Relaxed structures: CuSbF6

In CuSbF6, every Cu atom was replaced by Li or Ag. Each began in the structure of CuSbF6, and the atoms and the lattice relaxed within its symmetry.

CuSbF6 (Fm-3m), spin-polarized, relaxed in PBEsol (VASP):
{"group": "Fm-3m", "cell": {"a": 8.04}, "sites": [["Cu", "4a", 0, 0, 0], ["F", "24e", 0, 0, 0.2547], ["Sb", "4b", 0, 0, 0.5]]}

CuSbF6 (Fm-3m), spin-polarized, relaxed in LDA (GPAW):
{"group": "Fm-3m", "cell": {"a": 7.914}, "sites": [["Cu", "4a", 0, 0, 0], ["F", "24e", 0, 0, 0.255], ["Sb", "4b", 0, 0, 0.5]]}

CuSbF6 (Fm-3m), spin-polarized, relaxed in SCAN+rVV10 (VASP):
{"group": "Fm-3m", "cell": {"a": 8.0}, "sites": [["Cu", "4a", 0, 0, 0], ["F", "24e", 0, 0, 0.2561], ["Sb", "4b", 0, 0, 0.5]]}

LiSbF6 (Fm-3m), unstable to distortion according to a learned potential, relaxed in r2SCAN (VASP):
{"group": "Fm-3m", "cell": {"a": 7.763}, "sites": [["F", "24e", 0, 0, 0.2565], ["Li", "4a", 0, 0, 0], ["Sb", "4b", 0, 0, 0.5]]}

LiSbF6 (Fm-3m), unstable to distortion according to a learned potential, relaxed in LDA (GPAW):
{"group": "Fm-3m", "cell": {"a": 7.656}, "sites": [["F", "24e", 0, 0, 0.2557], ["Li", "4a", 0, 0, 0], ["Sb", "4b", 0, 0, 0.5]]}

LiSbF6 (Fm-3m), unstable to distortion according to a learned potential, relaxed in SCAN+rVV10 (VASP):
{"group": "Fm-3m", "cell": {"a": 7.712}, "sites": [["F", "24e", 0, 0, 0.2554], ["Li", "4a", 0, 0, 0], ["Sb", "4b", 0, 0, 0.5]]}

AgSbF6 (Fm-3m), unstable to distortion according to a learned potential, relaxed in PBEsol (VASP):
{"group": "Fm-3m", "cell": {"a": 8.581}, "sites": [["Ag", "4a", 0, 0, 0], ["F", "24e", 0, 0, 0.2765], ["Sb", "4b", 0, 0, 0.5]]}

AgSbF6 (Fm-3m), unstable to distortion according to a learned potential, relaxed in LDA (GPAW):
{"group": "Fm-3m", "cell": {"a": 8.395}, "sites": [["Ag", "4a", 0, 0, 0], ["F", "24e", 0, 0, 0.2752], ["Sb", "4b", 0, 0, 0.5]]}

AgSbF6 (Fm-3m), unstable to distortion according to a learned potential, relaxed in SCAN+rVV10 (VASP):
{"group": "Fm-3m", "cell": {"a": 8.544}, "sites": [["Ag", "4a", 0, 0, 0], ["F", "24e", 0, 0, 0.2778], ["Sb", "4b", 0, 0, 0.5]]}
